Relaxed structures from a DFT study of an adlayer of atomic N on Al/Co-terminated CoAl(110)

They can include metastable forms and reference structures, such as a clean host or a free molecule. Learned potentials proposed many of the starting structures, and made any amorphous part.

A slab (Al32Co32N), relaxed in rev-vdW-DF2 with the first 32 atoms held:
65
Lattice="9.8332 0 0 -3.2777 9.2708 0 0 0 20" pbc="T T F"
Al 0 0 6
Co 2.458 0 6
Al 4.917 0 6
Co 7.375 0 6
Co -0.819 2.318 6
Al 1.639 2.318 6
Co 4.097 2.318 6
Al 6.555 2.318 6
Al -1.639 4.635 6
Co 0.819 4.635 6
Al 3.278 4.635 6
Co 5.736 4.635 6
Co -2.458 6.953 6
Al 0 6.953 6
Co 2.458 6.953 6
Al 4.917 6.953 6
Co 0.819 1.159 8.007
Al 3.278 1.159 8.007
Co 5.736 1.159 8.007
Al 8.194 1.159 8.007
Al 0 3.477 8.007
Co 2.458 3.477 8.007
Al 4.917 3.477 8.007
Co 7.375 3.477 8.007
Co -0.819 5.794 8.007
Al 1.639 5.794 8.007
Co 4.097 5.794 8.007
Al 6.555 5.794 8.007
Al -1.639 8.112 8.007
Co 0.819 8.112 8.007
Al 3.278 8.112 8.007
Co 5.736 8.112 8.007
Co 2.439 -0.001 9.99
Co 7.342 0.007 10.026
Al 9.815 0.012 9.996
Al 1.638 2.318 10.03
Co 4.115 2.289 10.027
Co 8.995 2.346 10.026
Co 0.838 4.636 9.991
Al 3.295 4.623 9.996
Co 5.769 4.628 10.026
Al -1.612 4.674 9.979
Co 2.463 6.935 9.991
Co -2.464 6.971 9.991
Al -0.001 6.953 10.015
Al 4.916 6.953 10.03
Al 1.611 9.231 9.979
Al 6.555 2.317 10.058
Co 0.761 1.14 11.934
Co 2.515 3.495 11.935
Co 4.099 5.734 11.934
Co -0.812 5.805 11.928
Co 0.811 8.101 11.927
Co 5.734 8.171 11.935
Co 5.577 0.936 12.014
Co 7.535 3.701 12.01
Al 8.177 1.171 12.132
Al 4.934 3.466 12.133
Al 1.632 5.798 12.142
Al -1.634 8.108 12.142
Al 3.179 1.146 12.155
Al 0.097 3.489 12.154
Al 6.534 5.89 12.154
Al 3.298 8.016 12.155
N 6.556 2.319 12.482

A slab (Al32Co32N), relaxed in rev-vdW-DF2 with the first 32 atoms held:
65
Lattice="9.8332 0 0 -3.2777 9.2708 0 0 0 20" pbc="T T F"
Al 0 0 6
Co 2.458 0 6
Al 4.917 0 6
Co 7.375 0 6
Co -0.819 2.318 6
Al 1.639 2.318 6
Co 4.097 2.318 6
Al 6.555 2.318 6
Al -1.639 4.635 6
Co 0.819 4.635 6
Al 3.278 4.635 6
Co 5.736 4.635 6
Co -2.458 6.953 6
Al 0 6.953 6
Co 2.458 6.953 6
Al 4.917 6.953 6
Co 0.819 1.159 8.007
Al 3.278 1.159 8.007
Co 5.736 1.159 8.007
Al 8.194 1.159 8.007
Al 0 3.477 8.007
Co 2.458 3.477 8.007
Al 4.917 3.477 8.007
Co 7.375 3.477 8.007
Co -0.819 5.794 8.007
Al 1.639 5.794 8.007
Co 4.097 5.794 8.007
Al 6.555 5.794 8.007
Al -1.639 8.112 8.007
Co 0.819 8.112 8.007
Al 3.278 8.112 8.007
Co 5.736 8.112 8.007
Al -0.001 0 10.028
Co 7.357 0.03 10.026
Co -0.801 2.319 9.99
Al 1.656 2.304 9.996
Co 4.13 2.311 10.027
Al 6.582 2.358 9.979
Al -1.639 4.636 10.014
Co 0.825 4.617 9.991
Al 3.277 4.636 10.03
Co 5.73 4.654 9.991
Al -0.027 6.913 9.979
Co 2.425 6.96 10.027
Al 4.899 6.967 9.996
Co 7.356 6.952 9.99
Co -0.802 9.241 10.027
Al 4.916 0 10.059
Co 0.875 1.174 11.934
Co 2.458 3.414 11.934
Co 7.383 3.489 11.926
Co -0.827 5.782 11.926
Co 4.096 5.857 11.935
Co 5.68 8.097 11.934
Co 5.894 1.384 12.011
Co 0.66 7.887 12.012
Al 3.294 1.146 12.133
Al -0.006 3.48 12.143
Al 6.561 5.792 12.142
Al 3.26 8.126 12.133
Al 8.29 1.173 12.152
Al 4.894 3.574 12.151
Al 1.66 5.697 12.151
Al -1.736 8.098 12.152
N 4.916 0 12.484

A slab (Al32Co32N), relaxed in rev-vdW-DF2 with the first 32 atoms held:
65
Lattice="9.8332 0 0 -3.2777 9.2708 0 0 0 20" pbc="T T F"
Al 0 0 6
Co 2.458 0 6
Al 4.917 0 6
Co 7.375 0 6
Co -0.819 2.318 6
Al 1.639 2.318 6
Co 4.097 2.318 6
Al 6.555 2.318 6
Al -1.639 4.635 6
Co 0.819 4.635 6
Al 3.278 4.635 6
Co 5.736 4.635 6
Co -2.458 6.953 6
Al 0 6.953 6
Co 2.458 6.953 6
Al 4.917 6.953 6
Co 0.819 1.159 8.007
Al 3.278 1.159 8.007
Co 5.736 1.159 8.007
Al 8.194 1.159 8.007
Al 0 3.477 8.007
Co 2.458 3.477 8.007
Al 4.917 3.477 8.007
Co 7.375 3.477 8.007
Co -0.819 5.794 8.007
Al 1.639 5.794 8.007
Co 4.097 5.794 8.007
Al 6.555 5.794 8.007
Al -1.639 8.112 8.007
Co 0.819 8.112 8.007
Al 3.278 8.112 8.007
Co 5.736 8.112 8.007
Al 0.002 0.031 10.028
Co 2.458 0 10.004
Co 7.375 0 10.02
Co -0.801 2.344 10.001
Al 1.663 2.329 9.992
Co 4.14 2.288 10.023
Al 6.584 2.33 10.029
Co 0.819 4.636 9.992
Al 3.275 4.609 9.992
Co 5.736 4.635 10.004
Al -1.637 4.662 9.992
Al -0.024 6.942 9.992
Co 2.44 6.927 10.001
Al 4.888 6.941 10.029
Co 7.332 6.983 10.023
Al 1.637 9.24 10.029
Co 5.871 1.062 11.943
Co 0.917 1.235 11.922
Co 2.508 3.441 11.932
Co 7.415 3.594 11.922
Co 4.058 5.676 11.923
Co -0.869 5.829 11.932
Co 0.722 8.036 11.922
Co 5.601 8.208 11.942
Al 3.356 1.128 12.142
Al 4.971 3.412 12.142
Al 6.501 5.858 12.142
Al -1.717 8.142 12.142
Al 8.404 1.454 12.224
Al 0.059 3.559 12.168
Al 1.581 5.712 12.168
Al 3.068 7.815 12.227
N 7.375 0 12.567

A slab (Al32Co32N4), relaxed in rev-vdW-DF2 with the first 32 atoms held:
68
Lattice="9.8332 0 0 -3.2777 9.2708 0 0 0 20" pbc="T T F"
Al 0 0 6
Co 2.458 0 6
Al 4.917 0 6
Co 7.375 0 6
Co -0.819 2.318 6
Al 1.639 2.318 6
Co 4.097 2.318 6
Al 6.555 2.318 6
Al -1.639 4.635 6
Co 0.819 4.635 6
Al 3.278 4.635 6
Co 5.736 4.635 6
Co -2.458 6.953 6
Al 0 6.953 6
Co 2.458 6.953 6
Al 4.917 6.953 6
Co 0.819 1.159 8.007
Al 3.278 1.159 8.007
Co 5.736 1.159 8.007
Al 8.194 1.159 8.007
Al 0 3.477 8.007
Co 2.458 3.477 8.007
Al 4.917 3.477 8.007
Co 7.375 3.477 8.007
Co -0.819 5.794 8.007
Al 1.639 5.794 8.007
Co 4.097 5.794 8.007
Al 6.555 5.794 8.007
Al -1.639 8.112 8.007
Co 0.819 8.112 8.007
Al 3.278 8.112 8.007
Co 5.736 8.112 8.007
Al 0 0.026 10.005
Co 2.458 0 9.984
Al 1.63 2.327 9.989
Co 4.126 2.278 10.008
Al 6.544 2.338 10.019
Co 0.819 4.635 9.968
Al 3.264 4.59 9.971
Al -1.625 4.681 9.971
Al 0.009 6.944 9.989
Al 4.928 6.933 10.02
Co 7.346 6.993 10.008
Al 1.639 9.245 10.005
Co 7.375 0 10.126
Co 8.985 2.33 10.052
Co 5.736 4.635 10.064
Co 2.486 6.941 10.052
Co 2.454 3.432 11.912
Co -0.815 5.839 11.912
Co 0.811 1.177 12.029
Co 7.451 3.733 11.989
Co 4.021 5.537 11.988
Co 0.828 8.094 12.029
Al 3.174 1.178 12.057
Al 7.995 1.369 12.121
Al 4.878 3.363 12.148
Al 0.036 3.548 12.107
Al 1.603 5.723 12.106
Al 6.594 5.908 12.148
Al 3.478 7.901 12.121
Al -1.534 8.093 12.056
Co 5.529 0.854 12.215
Co 5.944 8.416 12.215
N 6.449 2.376 12.637
N 5.023 6.895 12.637
N 9.382 0.666 13.13
N 2.091 8.604 13.13

A slab (Al32Co32N4), relaxed in rev-vdW-DF2 with the first 32 atoms held:
68
Lattice="9.8332 0 0 -3.2777 9.2708 0 0 0 20" pbc="T T F"
Al 0 0 6
Co 2.458 0 6
Al 4.917 0 6
Co 7.375 0 6
Co -0.819 2.318 6
Al 1.639 2.318 6
Co 4.097 2.318 6
Al 6.555 2.318 6
Al -1.639 4.635 6
Co 0.819 4.635 6
Al 3.278 4.635 6
Co 5.736 4.635 6
Co -2.458 6.953 6
Al 0 6.953 6
Co 2.458 6.953 6
Al 4.917 6.953 6
Co 0.819 1.159 8.007
Al 3.278 1.159 8.007
Co 5.736 1.159 8.007
Al 8.194 1.159 8.007
Al 0 3.477 8.007
Co 2.458 3.477 8.007
Al 4.917 3.477 8.007
Co 7.375 3.477 8.007
Co -0.819 5.794 8.007
Al 1.639 5.794 8.007
Co 4.097 5.794 8.007
Al 6.555 5.794 8.007
Al -1.639 8.112 8.007
Co 0.819 8.112 8.007
Al 3.278 8.112 8.007
Co 5.736 8.112 8.007
Al 4.914 0 9.945
Al -1.628 4.628 9.947
Co 7.353 0.009 9.996
Al 1.641 2.316 10.034
Al 6.572 2.311 10.017
Al 3.294 4.641 10.021
Co 5.759 4.638 10.005
Co -2.439 6.934 9.998
Co 2.443 6.946 10.036
Al -0.015 6.967 10.01
Al 4.919 6.955 9.999
Al 6.534 9.237 9.974
Co 2.448 0.015 10.056
Co -0.802 2.31 10.056
Co 4.093 2.325 10.059
Co 0.839 4.645 10.072
Co 5.728 8.087 11.92
Co 0.676 0.961 12.013
Co 5.554 1.019 12.01
Al 5.089 3.461 12.03
Co 7.586 3.596 12.017
Co -0.878 5.579 11.993
Co 4.18 5.772 12.038
Co 0.849 8.351 11.992
Al 8.136 1.09 12.117
Al 3.174 1.248 12.145
Al 0.123 3.4 12.13
Al 6.56 5.825 12.111
Al 1.484 5.973 12.092
Al -1.684 8.041 12.117
Al 3.321 8.095 12.081
Co 2.761 3.761 12.304
N 1.669 2.346 12.635
N 6.597 2.287 12.59
N -0.078 7.007 12.634
N 2.878 5.336 13.129

A slab (Al32Co32N4), relaxed in rev-vdW-DF2 with the first 32 atoms held:
68
Lattice="9.8332 0 0 -3.2777 9.2708 0 0 0 20" pbc="T T F"
Al 0 0 6
Co 2.458 0 6
Al 4.917 0 6
Co 7.375 0 6
Co -0.819 2.318 6
Al 1.639 2.318 6
Co 4.097 2.318 6
Al 6.555 2.318 6
Al -1.639 4.635 6
Co 0.819 4.635 6
Al 3.278 4.635 6
Co 5.736 4.635 6
Co -2.458 6.953 6
Al 0 6.953 6
Co 2.458 6.953 6
Al 4.917 6.953 6
Co 0.819 1.159 8.007
Al 3.278 1.159 8.007
Co 5.736 1.159 8.007
Al 8.194 1.159 8.007
Al 0 3.477 8.007
Co 2.458 3.477 8.007
Al 4.917 3.477 8.007
Co 7.375 3.477 8.007
Co -0.819 5.794 8.007
Al 1.639 5.794 8.007
Co 4.097 5.794 8.007
Al 6.555 5.794 8.007
Al -1.639 8.112 8.007
Co 0.819 8.112 8.007
Al 3.278 8.112 8.007
Co 5.736 8.112 8.007
Al 0.008 0.047 9.971
Al 1.636 2.317 9.998
Co 4.117 2.276 10.013
Al 6.576 2.301 10.018
Co 8.992 2.355 10.01
Co 0.851 4.638 10.013
Al 3.293 4.613 10.02
Al -1.624 4.675 9.965
Al -0.013 6.948 9.986
Al 4.938 6.932 10.017
Co 7.346 6.991 10.005
Co -0.817 9.249 9.973
Al 1.635 9.241 9.996
Co 5.739 4.617 10.076
Co 2.474 6.926 10.066
Co 4.084 9.243 10.09
Co 0.798 1.204 11.918
Co -0.883 5.829 11.894
Al 5.029 3.266 12.048
Co 2.543 3.409 12.027
Co 7.502 3.675 11.996
Co 0.766 8.131 11.992
Co 5.867 8.329 11.994
Al 3.161 1.13 12.059
Al 8.222 1.246 12.135
Al 0.053 3.515 12.119
Al 6.591 5.864 12.142
Al 3.519 7.89 12.109
Al -1.615 8.15 12.132
Co 5.556 0.796 12.234
Al 1.42 5.88 12.155
Co 4.03 5.376 12.277
N 6.588 2.24 12.578
N 5.03 6.852 12.642
N 2.586 4.787 13.106
N 2.077 8.491 13.092

A slab (Al32Co32N4), relaxed in rev-vdW-DF2 with the first 32 atoms held:
68
Lattice="9.8332 0 0 -3.2777 9.2708 0 0 0 20" pbc="T T F"
Al 0 0 6
Co 2.458 0 6
Al 4.917 0 6
Co 7.375 0 6
Co -0.819 2.318 6
Al 1.639 2.318 6
Co 4.097 2.318 6
Al 6.555 2.318 6
Al -1.639 4.635 6
Co 0.819 4.635 6
Al 3.278 4.635 6
Co 5.736 4.635 6
Co -2.458 6.953 6
Al 0 6.953 6
Co 2.458 6.953 6
Al 4.917 6.953 6
Co 0.819 1.159 8.007
Al 3.278 1.159 8.007
Co 5.736 1.159 8.007
Al 8.194 1.159 8.007
Al 0 3.477 8.007
Co 2.458 3.477 8.007
Al 4.917 3.477 8.007
Co 7.375 3.477 8.007
Co -0.819 5.794 8.007
Al 1.639 5.794 8.007
Co 4.097 5.794 8.007
Al 6.555 5.794 8.007
Al -1.639 8.112 8.007
Co 0.819 8.112 8.007
Al 3.278 8.112 8.007
Co 5.736 8.112 8.007
Al 0 0 9.952
Co 2.458 0 10.037
Al 4.916 0 9.952
Co 7.375 0 10.037
Co -0.819 2.318 10.037
Al 1.639 2.318 10.027
Co 4.097 2.318 10.037
Al 6.555 2.318 10.028
Al -1.639 4.636 9.952
Co 0.82 4.635 10.037
Al 3.278 4.636 9.952
Co 5.736 4.635 10.037
Co -2.458 6.953 10.037
Al 0 6.953 10.029
Co 2.458 6.953 10.037
Al 4.917 6.953 10.029
Co 0.69 0.976 12.027
Co 5.607 0.976 12.027
Co 2.587 3.659 12.027
Co 7.504 3.659 12.027
Co -0.949 5.61 12.028
Co 3.967 5.61 12.028
Co 0.949 8.296 12.028
Co 5.866 8.296 12.028
Al 3.21 1.206 12.093
Al 8.127 1.207 12.092
Al 0.067 3.429 12.092
Al 4.984 3.429 12.092
Al 1.571 5.842 12.092
Al 6.488 5.842 12.092
Al -1.571 8.064 12.092
Al 3.345 8.064 12.093
N 1.639 2.317 12.607
N 6.555 2.318 12.606
N 0 6.953 12.604
N 4.916 6.953 12.603

A slab (Al32Co32N6), relaxed in rev-vdW-DF2 with the first 32 atoms held:
70
Lattice="9.8332 0 0 -3.2777 9.2708 0 0 0 20" pbc="T T F"
Al 0 0 6
Co 2.458 0 6
Al 4.917 0 6
Co 7.375 0 6
Co -0.819 2.318 6
Al 1.639 2.318 6
Co 4.097 2.318 6
Al 6.555 2.318 6
Al -1.639 4.635 6
Co 0.819 4.635 6
Al 3.278 4.635 6
Co 5.736 4.635 6
Co -2.458 6.953 6
Al 0 6.953 6
Co 2.458 6.953 6
Al 4.917 6.953 6
Co 0.819 1.159 8.007
Al 3.278 1.159 8.007
Co 5.736 1.159 8.007
Al 8.194 1.159 8.007
Al 0 3.477 8.007
Co 2.458 3.477 8.007
Al 4.917 3.477 8.007
Co 7.375 3.477 8.007
Co -0.819 5.794 8.007
Al 1.639 5.794 8.007
Co 4.097 5.794 8.007
Al 6.555 5.794 8.007
Al -1.639 8.112 8.007
Co 0.819 8.112 8.007
Al 3.278 8.112 8.007
Co 5.736 8.112 8.007
Al 0.006 0.013 9.997
Al 1.644 2.32 9.978
Co 4.119 2.288 10.002
Al 6.557 2.306 9.993
Al -1.624 4.647 9.982
Al 3.294 4.609 10.009
Co 0.843 4.658 10.011
Al 4.928 6.934 9.992
Al 0.007 6.961 9.966
Co 7.351 6.952 10.041
Al 1.652 9.247 10.002
Co -0.814 9.268 9.973
Co 8.985 2.315 10.053
Co 5.755 4.632 10.098
Co 2.489 6.931 10.065
Co 4.106 9.256 10.13
Co 0.859 1.148 12.027
Al 3.224 1.122 12.037
Al 5.016 3.283 12.045
Co 2.544 3.379 12.035
Al 0.133 3.454 12.011
Co -0.817 5.787 12.002
Al -1.545 8.101 12.013
Co 0.794 8.122 12.003
Al 8.017 1.339 12.138
Al 1.498 5.877 12.119
Al 6.437 5.934 12.127
Al 3.525 7.886 12.112
Co 7.607 3.753 12.187
Co 3.992 5.39 12.234
Co 5.958 8.409 12.206
Co 5.566 0.787 12.262
N 6.506 2.331 12.691
N 4.984 6.897 12.751
N 9.425 0.639 13.131
N 2.593 4.762 13.12
N 2.102 8.509 13.115
N 7.838 5.209 13.154

A slab (Al32Co32N6), relaxed in rev-vdW-DF2 with the first 32 atoms held:
70
Lattice="9.8332 0 0 -3.2777 9.2708 0 0 0 20" pbc="T T F"
Al 0 0 6
Co 2.458 0 6
Al 4.917 0 6
Co 7.375 0 6
Co -0.819 2.318 6
Al 1.639 2.318 6
Co 4.097 2.318 6
Al 6.555 2.318 6
Al -1.639 4.635 6
Co 0.819 4.635 6
Al 3.278 4.635 6
Co 5.736 4.635 6
Co -2.458 6.953 6
Al 0 6.953 6
Co 2.458 6.953 6
Al 4.917 6.953 6
Co 0.819 1.159 8.007
Al 3.278 1.159 8.007
Co 5.736 1.159 8.007
Al 8.194 1.159 8.007
Al 0 3.477 8.007
Co 2.458 3.477 8.007
Al 4.917 3.477 8.007
Co 7.375 3.477 8.007
Co -0.819 5.794 8.007
Al 1.639 5.794 8.007
Co 4.097 5.794 8.007
Al 6.555 5.794 8.007
Al -1.639 8.112 8.007
Co 0.819 8.112 8.007
Al 3.278 8.112 8.007
Co 5.736 8.112 8.007
Al -0.021 6.966 9.948
Al 9.799 0.02 9.996
Al 1.639 2.344 9.998
Co 4.121 2.309 10.005
Co 8.989 2.333 10.044
Al -1.589 4.646 9.973
Co 0.859 4.646 10.049
Co 5.813 4.607 10.038
Al 4.926 6.937 9.979
Co 2.458 6.973 9.993
Co -0.871 9.263 9.977
Al 1.597 9.257 9.977
Al 6.569 2.283 10.053
Al 3.346 4.68 10.069
Co 7.347 6.944 10.051
Co 4.061 9.236 10.11
Co 0.712 1.254 11.911
Al 3.112 1.149 12
Co 2.652 3.42 11.958
Co -0.856 5.835 11.973
Al 1.558 5.976 11.997
Co 0.642 8.147 11.967
Co 5.721 8.169 12.015
Al 4.999 3.388 12.051
Co 7.692 3.624 12.09
Al 6.316 5.818 12.129
Al 3.444 7.797 12.122
Al -1.737 8.2 12.088
Co 5.488 0.756 12.188
Al 8.017 1.088 12.267
N 6.468 2.27 12.499
Al 0.412 3.799 12.592
N -0.569 2.299 12.826
N 4.887 6.79 12.944
Co 3.777 5.368 12.996
N 1.98 8.481 13.049
N 7.825 5.145 13.058
N 2.093 4.596 13.208

A slab (Al32Co32N6), relaxed in rev-vdW-DF2 with the first 32 atoms held:
70
Lattice="9.8332 0 0 -3.2777 9.2708 0 0 0 20" pbc="T T F"
Al 0 0 6
Co 2.458 0 6
Al 4.917 0 6
Co 7.375 0 6
Co -0.819 2.318 6
Al 1.639 2.318 6
Co 4.097 2.318 6
Al 6.555 2.318 6
Al -1.639 4.635 6
Co 0.819 4.635 6
Al 3.278 4.635 6
Co 5.736 4.635 6
Co -2.458 6.953 6
Al 0 6.953 6
Co 2.458 6.953 6
Al 4.917 6.953 6
Co 0.819 1.159 8.007
Al 3.278 1.159 8.007
Co 5.736 1.159 8.007
Al 8.194 1.159 8.007
Al 0 3.477 8.007
Co 2.458 3.477 8.007
Al 4.917 3.477 8.007
Co 7.375 3.477 8.007
Co -0.819 5.794 8.007
Al 1.639 5.794 8.007
Co 4.097 5.794 8.007
Al 6.555 5.794 8.007
Al -1.639 8.112 8.007
Co 0.819 8.112 8.007
Al 3.278 8.112 8.007
Co 5.736 8.112 8.007
Co 2.426 0.014 10
Al 1.646 2.32 9.987
Al 6.548 2.315 9.987
Al -1.617 4.637 9.997
Al 3.295 4.639 10.002
Co 5.768 4.622 10
Al 4.919 6.944 9.982
Co -2.458 6.953 9.967
Al -0.002 6.962 9.982
Co 2.459 6.953 10.039
Al 1.622 9.267 10.002
Al 6.534 9.269 9.997
Co 7.352 0.009 10.072
Co -0.82 2.317 10.126
Co 4.097 2.318 10.059
Co 0.842 4.626 10.072
Al 3.112 1.196 12.038
Al 5.082 3.44 12.038
Co 4.207 5.701 12.013
Co -0.877 5.826 12.005
Al 6.552 5.854 12.026
Al -1.634 8.051 12.026
Co 5.794 8.079 12.005
Co 0.711 8.204 12.013
Al 7.917 1.309 12.116
Al 0.277 3.325 12.116
Al 1.45 5.964 12.121
Al 3.467 7.942 12.122
Co 0.559 0.875 12.24
Co 5.446 0.904 12.235
Co 2.748 3.731 12.236
Co 7.635 3.76 12.24
N 1.719 2.25 12.717
N 6.476 2.385 12.718
N 8.991 0.174 13.104
N -0.797 4.46 13.105
N 2.873 5.289 13.08
N 2.044 8.617 13.08

A slab (Al32Co32N6), relaxed in rev-vdW-DF2 with the first 32 atoms held:
70
Lattice="9.8332 0 0 -3.2777 9.2708 0 0 0 20" pbc="T T F"
Al 0 0 6
Co 2.458 0 6
Al 4.917 0 6
Co 7.375 0 6
Co -0.819 2.318 6
Al 1.639 2.318 6
Co 4.097 2.318 6
Al 6.555 2.318 6
Al -1.639 4.635 6
Co 0.819 4.635 6
Al 3.278 4.635 6
Co 5.736 4.635 6
Co -2.458 6.953 6
Al 0 6.953 6
Co 2.458 6.953 6
Al 4.917 6.953 6
Co 0.819 1.159 8.007
Al 3.278 1.159 8.007
Co 5.736 1.159 8.007
Al 8.194 1.159 8.007
Al 0 3.477 8.007
Co 2.458 3.477 8.007
Al 4.917 3.477 8.007
Co 7.375 3.477 8.007
Co -0.819 5.794 8.007
Al 1.639 5.794 8.007
Co 4.097 5.794 8.007
Al 6.555 5.794 8.007
Al -1.639 8.112 8.007
Co 0.819 8.112 8.007
Al 3.278 8.112 8.007
Co 5.736 8.112 8.007
Al 4.942 0.011 9.985
Co 7.406 0.013 10.008
Co -0.798 2.264 10.036
Al 1.651 2.3 9.996
Co 4.079 2.313 10.049
Al 6.564 2.317 9.968
Al -1.61 4.593 10
Al 3.302 4.645 9.987
Co 5.767 4.648 10.008
Co -2.437 6.898 10.036
Al 0.012 6.936 9.997
Co 2.439 6.949 10.05
Al 4.925 6.952 9.969
Al -3.248 9.229 10.001
Co 0.849 4.633 10.103
Co -0.789 9.269 10.103
Co 5.783 1.134 12.016
Al 0.136 3.287 12.039
Al 5.055 3.435 12.002
Co 7.478 3.378 12.027
Co 4.145 5.77 12.018
Al -1.503 7.923 12.041
Co 5.839 8.015 12.028
Al 3.417 8.07 12.003
Al 8.104 1.155 12.144
Al 3.132 1.321 12.149
Al 6.465 5.791 12.144
Al 1.491 5.955 12.148
Co 0.739 0.742 12.226
Co 2.706 3.756 12.182
Co -0.901 5.378 12.222
Co 1.069 8.39 12.176
N 1.624 2.317 12.689
N -0.015 6.953 12.686
N 4.544 0.601 13.129
N 2.904 5.239 13.132
N 9.233 0.068 13.172
N 7.594 4.703 13.169

A slab (Al32Co32N8), relaxed in rev-vdW-DF2 with the first 32 atoms held:
72
Lattice="9.8332 0 0 -3.2777 9.2708 0 0 0 20" pbc="T T F"
Al 0 0 6
Co 2.458 0 6
Al 4.917 0 6
Co 7.375 0 6
Co -0.819 2.318 6
Al 1.639 2.318 6
Co 4.097 2.318 6
Al 6.555 2.318 6
Al -1.639 4.635 6
Co 0.819 4.635 6
Al 3.278 4.635 6
Co 5.736 4.635 6
Co -2.458 6.953 6
Al 0 6.953 6
Co 2.458 6.953 6
Al 4.917 6.953 6
Co 0.819 1.159 8.007
Al 3.278 1.159 8.007
Co 5.736 1.159 8.007
Al 8.194 1.159 8.007
Al 0 3.477 8.007
Co 2.458 3.477 8.007
Al 4.917 3.477 8.007
Co 7.375 3.477 8.007
Co -0.819 5.794 8.007
Al 1.639 5.794 8.007
Co 4.097 5.794 8.007
Al 6.555 5.794 8.007
Al -1.639 8.112 8.007
Co 0.819 8.112 8.007
Al 3.278 8.112 8.007
Co 5.736 8.112 8.007
Al 4.925 0.022 9.931
Al 8.197 4.614 9.916
Al 1.636 2.312 10.024
Al 6.552 2.319 9.95
Co 9.02 2.296 10.009
Co 5.729 4.619 10.016
Al 3.309 4.669 10.02
Al 4.915 6.941 9.98
Co 7.374 6.928 9.997
Al 0.007 6.958 9.991
Co 2.474 6.974 10
Al 6.53 9.243 9.973
Co 2.446 0.024 10.09
Co 7.36 0.016 10.125
Co 4.098 2.35 10.085
Co 0.848 4.632 10.051
Co -0.838 5.655 11.834
Co 5.829 1.049 11.933
Co 7.338 3.471 11.873
Co 2.344 3.614 11.925
Co 5.686 8.088 11.886
Co 0.77 8.361 11.863
Co 0.805 0.977 11.961
Co 4.212 5.831 11.993
N 0.8 4.69 12.121
Al 6.566 5.751 12.058
Al -1.76 7.798 12.148
N 2.434 0.122 12.165
Al -0.197 3.203 12.196
Al 1.716 6.225 12.196
Al 4.986 3.505 12.344
N 4.228 9.193 12.319
Al 3.561 1.219 13.11
N 6.448 2.485 13.124
Al 8.009 1.445 13.185
N 3.429 3.002 13.182
Al 3.031 8.183 13.248
N 3.187 6.396 13.326
N 4.881 0.01 13.395
N -0.07 1.779 13.354

A slab (Al32Co32N8), relaxed in rev-vdW-DF2 with the first 32 atoms held:
72
Lattice="9.8332 0 0 -3.2777 9.2708 0 0 0 20" pbc="T T F"
Al 0 0 6
Co 2.458 0 6
Al 4.917 0 6
Co 7.375 0 6
Co -0.819 2.318 6
Al 1.639 2.318 6
Co 4.097 2.318 6
Al 6.555 2.318 6
Al -1.639 4.635 6
Co 0.819 4.635 6
Al 3.278 4.635 6
Co 5.736 4.635 6
Co -2.458 6.953 6
Al 0 6.953 6
Co 2.458 6.953 6
Al 4.917 6.953 6
Co 0.819 1.159 8.007
Al 3.278 1.159 8.007
Co 5.736 1.159 8.007
Al 8.194 1.159 8.007
Al 0 3.477 8.007
Co 2.458 3.477 8.007
Al 4.917 3.477 8.007
Co 7.375 3.477 8.007
Co -0.819 5.794 8.007
Al 1.639 5.794 8.007
Co 4.097 5.794 8.007
Al 6.555 5.794 8.007
Al -1.639 8.112 8.007
Co 0.819 8.112 8.007
Al 3.278 8.112 8.007
Co 5.736 8.112 8.007
Al 6.576 2.351 9.935
Al 8.189 4.617 9.921
Al -0.007 6.928 9.94
Al 4.909 0.007 9.998
Co -0.796 2.298 10.003
Al 1.649 2.317 10.025
Co 5.725 4.63 10.006
Al 3.313 4.667 9.993
Al 4.903 6.938 10.021
Co -2.453 6.957 10.03
Co 2.449 6.952 10.012
Al 6.53 9.246 9.959
Co 2.423 0.006 10.073
Co 7.38 0.01 10.095
Co 4.117 2.364 10.051
Co 0.855 4.648 10.084
Co 5.976 1.218 11.841
Co 7.354 3.512 11.899
Co 2.433 3.625 11.92
Co -0.811 5.699 11.873
Co 0.536 8.049 11.885
Co 5.745 8.153 11.921
Co 0.781 0.942 11.97
Co 4.132 5.747 12.022
Al 6.525 5.795 12.001
N 2.371 0.019 12.072
N 0.909 4.702 12.125
N 7.499 -0.001 12.222
Al 3.631 1.327 12.238
Al -0.159 3.233 12.163
Al 2.95 7.973 12.2
Al 5.069 3.553 12.644
Al -1.825 7.79 12.739
N 6.509 2.489 13.236
N 3.437 2.893 13.178
Al 1.37 6.114 13.187
Al 8.017 1.417 13.257
N -0.07 1.809 13.329
N 3.144 6.49 13.306
N -0.266 6.938 13.32
